Relaxed structures: Pm-3m RuAl(100) on R-3m KNdTe2(10-14)

10 cells of RuAl(100) on 2 of KNdTe2(10-14), with [03-1] along [1-210]; the film is strained by +2.9% and −2.4% in the plane and +0.1% along its normal. The learned potential PET-MAD placed the film on the substrate, for up to three pairs of terminations. DFT then relaxed up to 6 Å on each side of the interface, with the rest of the substrate held and the rest of the film rigid, and the same atoms of each slab alone.

The interface (40 Al, 14 K, 14 Nd, 40 Ru and 28 Te atoms), relaxed in r2SCAN+rVV10:
136
Lattice="9.1912 0 0 0 9.6962 0 0 0 46.08" pbc="T T F"
Te 2.303 8.787 6.615
Te 6.899 8.787 6.615
K 0.006 6.153 6.783
K 4.601 6.153 6.783
Te 2.299 3.461 6.941
Te 6.895 3.461 6.941
Nd 0.003 1.187 7.025
Nd 4.599 1.187 7.025
Te 4.595 1.319 10.156
Te 9.19 1.319 10.156
Nd 2.298 3.588 10.177
Nd 6.893 3.588 10.177
K 2.298 8.402 10.167
K 6.894 8.402 10.167
Te 4.591 5.808 10.309
Te 9.187 5.808 10.309
Te 2.298 3.623 13.433
Te 6.893 3.623 13.433
K 0 0.984 13.574
K 4.596 0.984 13.574
Nd 0 5.832 13.574
Nd 4.596 5.832 13.574
Te 2.298 8.041 13.714
Te 6.893 8.041 13.714
Te 0 5.801 16.764
Te 4.596 5.801 16.764
K 2.298 3.162 16.905
K 6.893 3.162 16.905
Nd 2.298 8.01 16.905
Nd 6.893 8.01 16.905
Te 0 0.523 17.046
Te 4.596 0.523 17.046
Te 2.298 7.979 20.095
Te 6.893 7.979 20.095
Nd 0 0.492 20.236
Nd 4.596 0.492 20.236
K 0 5.34 20.236
K 4.596 5.34 20.236
Te 2.298 2.701 20.376
Te 6.893 2.701 20.376
Te 4.622 0.538 23.34
Te 9.144 0.486 23.382
Nd 6.928 2.768 23.497
K 6.823 7.491 23.541
Nd 2.248 2.712 23.638
K 2.37 7.551 23.633
Te 0 4.945 23.747
Te 4.577 4.815 23.892
K 4.776 0.436 26.523
K 8.997 9.486 26.602
Te 1.942 2.446 26.849
Te 6.584 7.066 26.97
Nd 0.181 5.374 27.07
Nd 4.292 4.624 27.246
Te 7.325 2.629 27.394
Te 2.806 7.613 27.609
Ru 0.238 1.868 29.106
Ru 2.068 5.588 29.22
Ru 4.905 6.672 29.159
Ru 6.421 0.797 29.255
Ru 3.044 2.647 29.262
Ru 5.774 3.505 29.344
Ru 8.398 4.396 29.304
Ru 7.79 7.508 29.263
Ru 0.927 8.213 29.346
Ru 4.103 9.422 29.368
Al 2.03 0.696 30.623
Al 1.179 3.61 30.704
Al 3.918 4.641 30.666
Al 6.653 5.593 30.72
Al 8.444 9.613 30.671
Al 7.589 2.549 30.844
Al 0.22 6.311 30.796
Al 3.011 7.427 30.776
Al 5.847 8.395 30.787
Al 4.787 1.735 30.857
Ru 1.124 8.445 32.127
Ru 6.64 0.676 32.236
Ru 0.268 1.668 32.204
Ru 2.959 2.655 32.215
Ru 5.752 3.658 32.217
Ru 8.477 4.534 32.242
Ru 2.085 5.504 32.23
Ru 4.831 6.495 32.209
Ru 7.642 7.497 32.207
Ru 3.903 9.419 32.161
Al 2.079 0.664 33.681
Al 4.811 1.668 33.701
Al 7.579 2.607 33.709
Al 1.145 3.6 33.718
Al 3.914 4.567 33.715
Al 6.676 5.578 33.709
Al 0.246 6.516 33.701
Al 2.979 7.498 33.678
Al 5.741 8.435 33.694
Al 8.518 9.429 33.697
Ru 6.668 0.693 35.173
Ru 0.234 1.662 35.173
Ru 2.991 2.632 35.173
Ru 5.748 3.602 35.173
Ru 8.506 4.571 35.173
Ru 2.072 5.541 35.173
Ru 4.829 6.511 35.173
Ru 7.587 7.48 35.173
Ru 1.153 8.45 35.173
Ru 3.91 9.419 35.173
Al 2.072 0.694 36.621
Al 4.83 1.664 36.621
Al 7.587 2.633 36.621
Al 1.153 3.603 36.621
Al 3.911 4.572 36.621
Al 6.668 5.542 36.621
Al 0.234 6.512 36.621
Al 2.992 7.481 36.621
Al 5.749 8.451 36.621
Al 8.506 9.421 36.621
Ru 6.668 0.693 38.179
Ru 0.234 1.662 38.179
Ru 2.991 2.632 38.179
Ru 5.748 3.601 38.179
Ru 8.506 4.571 38.179
Ru 2.072 5.541 38.179
Ru 4.829 6.51 38.179
Ru 7.587 7.48 38.179
Ru 1.153 8.45 38.179
Ru 3.91 9.419 38.179
Al 2.072 0.696 39.441
Al 4.829 1.665 39.441
Al 7.587 2.635 39.441
Al 1.153 3.604 39.441
Al 3.91 4.574 39.441
Al 6.668 5.544 39.441
Al 0.234 6.513 39.441
Al 2.991 7.483 39.441
Al 5.749 8.453 39.441
Al 8.506 9.422 39.441

The strained slab of Pm-3m RuAl(100) alone (40 Al and 40 Ru atoms), relaxed in r2SCAN+rVV10:
80
Lattice="9.1912 0 0 0 9.6962 0 0 0 24" pbc="T T F"
Ru 6.353 0.929 6.933
Ru 0.506 1.517 6.933
Ru 2.677 2.869 6.933
Ru 6.019 3.456 6.933
Ru 8.191 4.808 6.933
Ru 2.345 5.395 6.933
Ru 4.515 6.747 6.933
Ru 7.858 7.335 6.933
Ru 0.839 8.686 6.933
Ru 4.182 9.274 6.933
Al 2.18 0.673 8.43
Al 4.678 1.773 8.429
Al 7.695 2.613 8.429
Al 1.002 3.712 8.429
Al 4.019 4.552 8.43
Al 6.517 5.652 8.429
Al 0.342 6.491 8.429
Al 2.84 7.591 8.429
Al 5.857 8.431 8.429
Al 8.355 9.53 8.429
Ru 6.596 0.767 9.839
Ru 0.263 1.679 9.839
Ru 2.919 2.707 9.839
Ru 5.778 3.618 9.839
Ru 8.434 4.646 9.839
Ru 2.102 5.557 9.839
Ru 4.757 6.585 9.839
Ru 7.616 7.497 9.839
Ru 1.081 8.524 9.839
Ru 3.94 9.435 9.839
Al 2.074 0.724 11.344
Al 4.785 1.722 11.344
Al 7.588 2.663 11.344
Al 1.109 3.662 11.344
Al 3.912 4.602 11.344
Al 6.623 5.601 11.344
Al 0.235 6.541 11.344
Al 2.947 7.54 11.344
Al 5.75 8.481 11.344
Al 8.462 9.479 11.344
Ru 6.646 0.738 12.803
Ru 0.212 1.708 12.803
Ru 2.97 2.677 12.803
Ru 5.727 3.647 12.803
Ru 8.485 4.617 12.803
Ru 2.051 5.586 12.803
Ru 4.808 6.556 12.803
Ru 7.565 7.525 12.803
Ru 1.131 8.495 12.803
Ru 3.889 9.465 12.803
Al 2.051 0.739 14.251
Al 4.809 1.709 14.251
Al 7.566 2.679 14.251
Al 1.132 3.648 14.251
Al 3.889 4.618 14.251
Al 6.647 5.587 14.251
Al 0.213 6.557 14.251
Al 2.97 7.527 14.251
Al 5.728 8.496 14.251
Al 8.485 9.466 14.251
Ru 6.646 0.738 15.808
Ru 0.212 1.708 15.808
Ru 2.97 2.677 15.808
Ru 5.727 3.647 15.808
Ru 8.484 4.616 15.808
Ru 2.051 5.586 15.808
Ru 4.808 6.556 15.808
Ru 7.565 7.525 15.808
Ru 1.131 8.495 15.808
Ru 3.889 9.464 15.808
Al 2.051 0.741 17.071
Al 4.808 1.71 17.071
Al 7.565 2.68 17.071
Al 1.132 3.65 17.071
Al 3.889 4.619 17.071
Al 6.646 5.589 17.071
Al 0.212 6.559 17.071
Al 2.97 7.528 17.071
Al 5.727 8.498 17.071
Al 8.485 9.467 17.071
